Relaxed surfaces of Pt5Pd3Au4 (P-1)

Miller indices refer to the conventional cell with roughly a = 4.8 Å, b = 4.8 Å, c = 16.2 Å, alpha = 87.2°, beta = 90.0°, gamma = 80.4°. A slab's termination, or an adsorbate's site, needn't be the most stable one. Unless it was free, the lattice is the bulk crystal's, which may come from another functional.

A (001) slab (8 Au, 6 Pd and 10 Pt atoms), relaxed in r2SCAN:
24
Lattice="4.8637 0 0 -0.8266 4.794 0 0 0 29.8881" pbc="T T F"
Au 0.885 1.427 7.326
Au 1.659 4.009 7.895
Au 3.317 1.826 8.546
Au 4.094 4.394 9.286
Pd 0.878 2.221 10.01
Pd 2.518 0.03 10.676
Pd 3.324 2.623 11.33
Pt 0.094 0.43 12.001
Pt 0.878 3.027 12.636
Pt 2.491 0.85 13.29
Pt 3.269 3.474 13.962
Pt 0.012 1.301 14.619
Pt 0.795 3.908 15.269
Pt 2.402 1.735 15.926
Pt 3.18 4.359 16.598
Pt -0.071 2.181 17.252
Pt 0.714 4.778 17.887
Pd 2.347 2.585 18.558
Pd 3.979 0.385 19.212
Pd -0.07 2.988 19.878
Au 1.577 0.815 20.602
Au 2.354 3.383 21.343
Au 4.012 1.2 21.993
Au -0.078 3.782 22.562

A (001) slab with O added as an adsorbate (16 Au, 1 O, 12 Pd and 20 Pt atoms), relaxed in r2SCAN with the first 24 atoms held:
49
Lattice="4.0372 4.794 0 -5.6903 4.794 0 0 0 29.8881" pbc="T T F"
Au 0.885 1.427 6.076
Au 0.059 6.221 6.076
Au -3.205 4.009 6.645
Au 1.659 4.009 6.645
Au -1.547 1.826 7.296
Au -2.373 6.62 7.296
Au -0.77 4.394 8.036
Au -1.596 9.187 8.036
Pd 0.878 2.221 8.76
Pd 0.051 7.015 8.76
Pd -3.172 4.824 9.426
Pd 1.692 4.824 9.426
Pd -1.539 2.623 10.08
Pd -2.366 7.417 10.08
Pt 0.094 0.43 10.751
Pt -0.733 5.224 10.751
Pt 0.878 3.027 11.386
Pt 0.051 7.821 11.386
Pt -3.199 5.644 12.04
Pt 1.665 5.644 12.04
Pt -1.595 3.474 12.712
Pt -2.422 8.268 12.712
Pt 0.012 1.301 13.369
Pt -0.814 6.095 13.369
Pt -4.065 3.909 14.019
Pt 0.792 3.911 14.018
Pt -3.292 6.533 14.678
Pt 1.576 6.536 14.677
Pt 3.181 4.366 15.341
Pt -1.686 4.375 15.363
Pt -0.07 2.19 15.999
Pt -0.899 6.978 16.008
Pt -4.148 4.783 16.643
Pt 0.717 4.783 16.634
Pd -2.511 2.589 17.3
Pd -3.337 7.372 17.305
Pd -1.71 5.195 18.003
Pd 3.163 5.184 17.951
Pd -0.048 2.995 18.616
Pd -0.887 7.791 18.638
Au 0.733 5.619 19.349
Au -4.108 5.617 19.367
Au -2.481 3.385 20.045
Au 2.4 3.405 20.049
Au -0.855 1.221 20.705
Au -1.732 5.921 20.863
Au -0.012 3.755 21.303
Au -0.826 8.722 21.361
O -1.07 7.055 22.408

A (001) slab with O added as an adsorbate (16 Au, 1 O, 12 Pd and 20 Pt atoms), relaxed in r2SCAN with the first 24 atoms held:
49
Lattice="4.0372 4.794 0 -5.6903 4.794 0 0 0 29.8881" pbc="T T F"
Au 0.885 1.427 6.076
Au 0.059 6.221 6.076
Au -3.205 4.009 6.645
Au 1.659 4.009 6.645
Au -1.547 1.826 7.296
Au -2.373 6.62 7.296
Au -0.77 4.394 8.036
Au -1.596 9.187 8.036
Pd 0.878 2.221 8.76
Pd 0.051 7.015 8.76
Pd -3.172 4.824 9.426
Pd 1.692 4.824 9.426
Pd -1.539 2.623 10.08
Pd -2.366 7.417 10.08
Pt 0.094 0.43 10.751
Pt -0.733 5.224 10.751
Pt 0.878 3.027 11.386
Pt 0.051 7.821 11.386
Pt -3.199 5.644 12.04
Pt 1.665 5.644 12.04
Pt -1.595 3.474 12.712
Pt -2.422 8.268 12.712
Pt 0.012 1.301 13.369
Pt -0.814 6.095 13.369
Pt -4.073 3.909 14.024
Pt 0.795 3.909 14.014
Pt -3.287 6.531 14.669
Pt 1.573 6.542 14.687
Pt 3.181 4.361 15.343
Pt -1.687 4.363 15.356
Pt -0.068 2.183 15.994
Pt -0.899 6.974 16.016
Pt -4.15 4.762 16.643
Pt 0.718 4.775 16.623
Pd -2.518 2.589 17.331
Pd -3.336 7.371 17.299
Pd 3.157 5.173 17.946
Pd -1.701 5.177 17.975
Pd -0.051 2.988 18.619
Pd -0.923 7.771 18.661
Au -4.09 5.611 19.33
Au 0.736 5.583 19.332
Au -2.531 3.333 20.082
Au 2.381 3.379 20.092
Au -0.843 1.193 20.694
Au -1.634 6.112 20.829
Au 0.089 3.728 21.343
Au -0.881 8.675 21.352
O -1.807 4.348 21.96

A (001) slab with O2H added as an adsorbate (16 Au, 1 H, 2 O, 12 Pd and 20 Pt atoms), relaxed in r2SCAN with the first 24 atoms held:
51
Lattice="4.0372 4.794 0 -5.6903 4.794 0 0 0 29.8881" pbc="T T F"
Au 0.885 1.427 6.076
Au 0.059 6.221 6.076
Au -3.205 4.009 6.645
Au 1.659 4.009 6.645
Au -1.547 1.826 7.296
Au -2.373 6.62 7.296
Au -0.77 4.394 8.036
Au -1.596 9.187 8.036
Pd 0.878 2.221 8.76
Pd 0.051 7.015 8.76
Pd -3.172 4.824 9.426
Pd 1.692 4.824 9.426
Pd -1.539 2.623 10.08
Pd -2.366 7.417 10.08
Pt 0.094 0.43 10.751
Pt -0.733 5.224 10.751
Pt 0.878 3.027 11.386
Pt 0.051 7.821 11.386
Pt -3.199 5.644 12.04
Pt 1.665 5.644 12.04
Pt -1.595 3.474 12.712
Pt -2.422 8.268 12.712
Pt 0.012 1.301 13.369
Pt -0.814 6.095 13.369
Pt -4.071 3.911 14.025
Pt 0.793 3.913 14.016
Pt -3.288 6.536 14.676
Pt 1.568 6.542 14.678
Pt 3.172 4.372 15.346
Pt -1.685 4.374 15.358
Pt -0.072 2.19 15.998
Pt -0.909 6.989 16.018
Pt -4.159 4.777 16.64
Pt 0.712 4.786 16.635
Pd -2.529 2.591 17.3
Pd -3.336 7.392 17.306
Pd -1.704 5.2 17.97
Pd 3.145 5.19 17.959
Pd -0.051 2.995 18.619
Pd -0.907 7.802 18.695
Au -4.114 5.617 19.332
Au 0.738 5.609 19.357
Au -2.488 3.379 20.042
Au 2.397 3.393 20.101
Au -0.848 1.199 20.721
Au -1.676 5.983 20.764
Au -0.053 3.756 21.304
Au -0.869 8.575 21.407
O -3.101 5.569 22.898
H -3.724 6.313 22.949
O -3.943 4.436 23.118

A (001) slab with O2H added as an adsorbate (16 Au, 1 H, 2 O, 12 Pd and 20 Pt atoms), relaxed in r2SCAN with the first 24 atoms held:
51
Lattice="4.0372 4.794 0 -5.6903 4.794 0 0 0 29.8881" pbc="T T F"
Au 0.885 1.427 6.076
Au 0.059 6.221 6.076
Au -3.205 4.009 6.645
Au 1.659 4.009 6.645
Au -1.547 1.826 7.296
Au -2.373 6.62 7.296
Au -0.77 4.394 8.036
Au -1.596 9.187 8.036
Pd 0.878 2.221 8.76
Pd 0.051 7.015 8.76
Pd -3.172 4.824 9.426
Pd 1.692 4.824 9.426
Pd -1.539 2.623 10.08
Pd -2.366 7.417 10.08
Pt 0.094 0.43 10.751
Pt -0.733 5.224 10.751
Pt 0.878 3.027 11.386
Pt 0.051 7.821 11.386
Pt -3.199 5.644 12.04
Pt 1.665 5.644 12.04
Pt -1.595 3.474 12.712
Pt -2.422 8.268 12.712
Pt 0.012 1.301 13.369
Pt -0.814 6.095 13.369
Pt -4.075 3.911 14.024
Pt 0.795 3.913 14.015
Pt -3.284 6.54 14.677
Pt 1.565 6.541 14.678
Pt -1.687 4.374 15.351
Pt 3.173 4.377 15.358
Pt -0.075 2.19 15.995
Pt -0.904 6.998 16.021
Pt -4.155 4.786 16.642
Pt 0.712 4.781 16.634
Pd -2.529 2.593 17.304
Pd -3.34 7.388 17.305
Pd -1.707 5.202 17.957
Pd 3.152 5.19 17.973
Pd -0.072 2.993 18.614
Pd -0.894 7.809 18.696
Au 0.748 5.616 19.345
Au -4.128 5.61 19.353
Au -2.497 3.391 20.065
Au 2.361 3.383 20.069
Au -0.864 1.21 20.739
Au -1.691 5.976 20.722
Au -0.061 3.793 21.299
Au -0.869 8.516 21.363
O -0.396 0.669 23.29
O -5.098 4.415 23.295
H 2.869 5 23.649

A (001) slab with O2H added as an adsorbate (16 Au, 1 H, 2 O, 12 Pd and 20 Pt atoms), relaxed in r2SCAN with the first 24 atoms held:
51
Lattice="4.0372 4.794 0 -5.6903 4.794 0 0 0 29.8881" pbc="T T F"
Au 0.885 1.427 6.076
Au 0.059 6.221 6.076
Au -3.205 4.009 6.645
Au 1.659 4.009 6.645
Au -1.547 1.826 7.296
Au -2.373 6.62 7.296
Au -0.77 4.394 8.036
Au -1.596 9.187 8.036
Pd 0.878 2.221 8.76
Pd 0.051 7.015 8.76
Pd -3.172 4.824 9.426
Pd 1.692 4.824 9.426
Pd -1.539 2.623 10.08
Pd -2.366 7.417 10.08
Pt 0.094 0.43 10.751
Pt -0.733 5.224 10.751
Pt 0.878 3.027 11.386
Pt 0.051 7.821 11.386
Pt -3.199 5.644 12.04
Pt 1.665 5.644 12.04
Pt -1.595 3.474 12.712
Pt -2.422 8.268 12.712
Pt 0.012 1.301 13.369
Pt -0.814 6.095 13.369
Pt -4.067 3.91 14.016
Pt 0.787 3.908 14.019
Pt -3.292 6.536 14.677
Pt 1.577 6.536 14.674
Pt 3.176 4.362 15.344
Pt -1.691 4.376 15.367
Pt -0.075 2.191 16.008
Pt -0.901 6.981 16.005
Pt -4.154 4.779 16.635
Pt 0.715 4.78 16.63
Pd -2.519 2.585 17.301
Pd -3.344 7.37 17.314
Pd -1.722 5.183 17.989
Pd 3.161 5.184 17.953
Pd -0.059 3.001 18.635
Pd -0.895 7.788 18.636
Au 0.744 5.607 19.334
Au -4.136 5.601 19.352
Au -2.482 3.346 20.068
Au 2.391 3.416 20.067
Au -0.835 1.221 20.748
Au -1.757 5.945 20.71
Au -0.026 3.784 21.339
Au -0.838 8.678 21.364
H 0.936 6.488 22.502
O -0.961 6.786 22.612
O 0.217 6.007 22.948
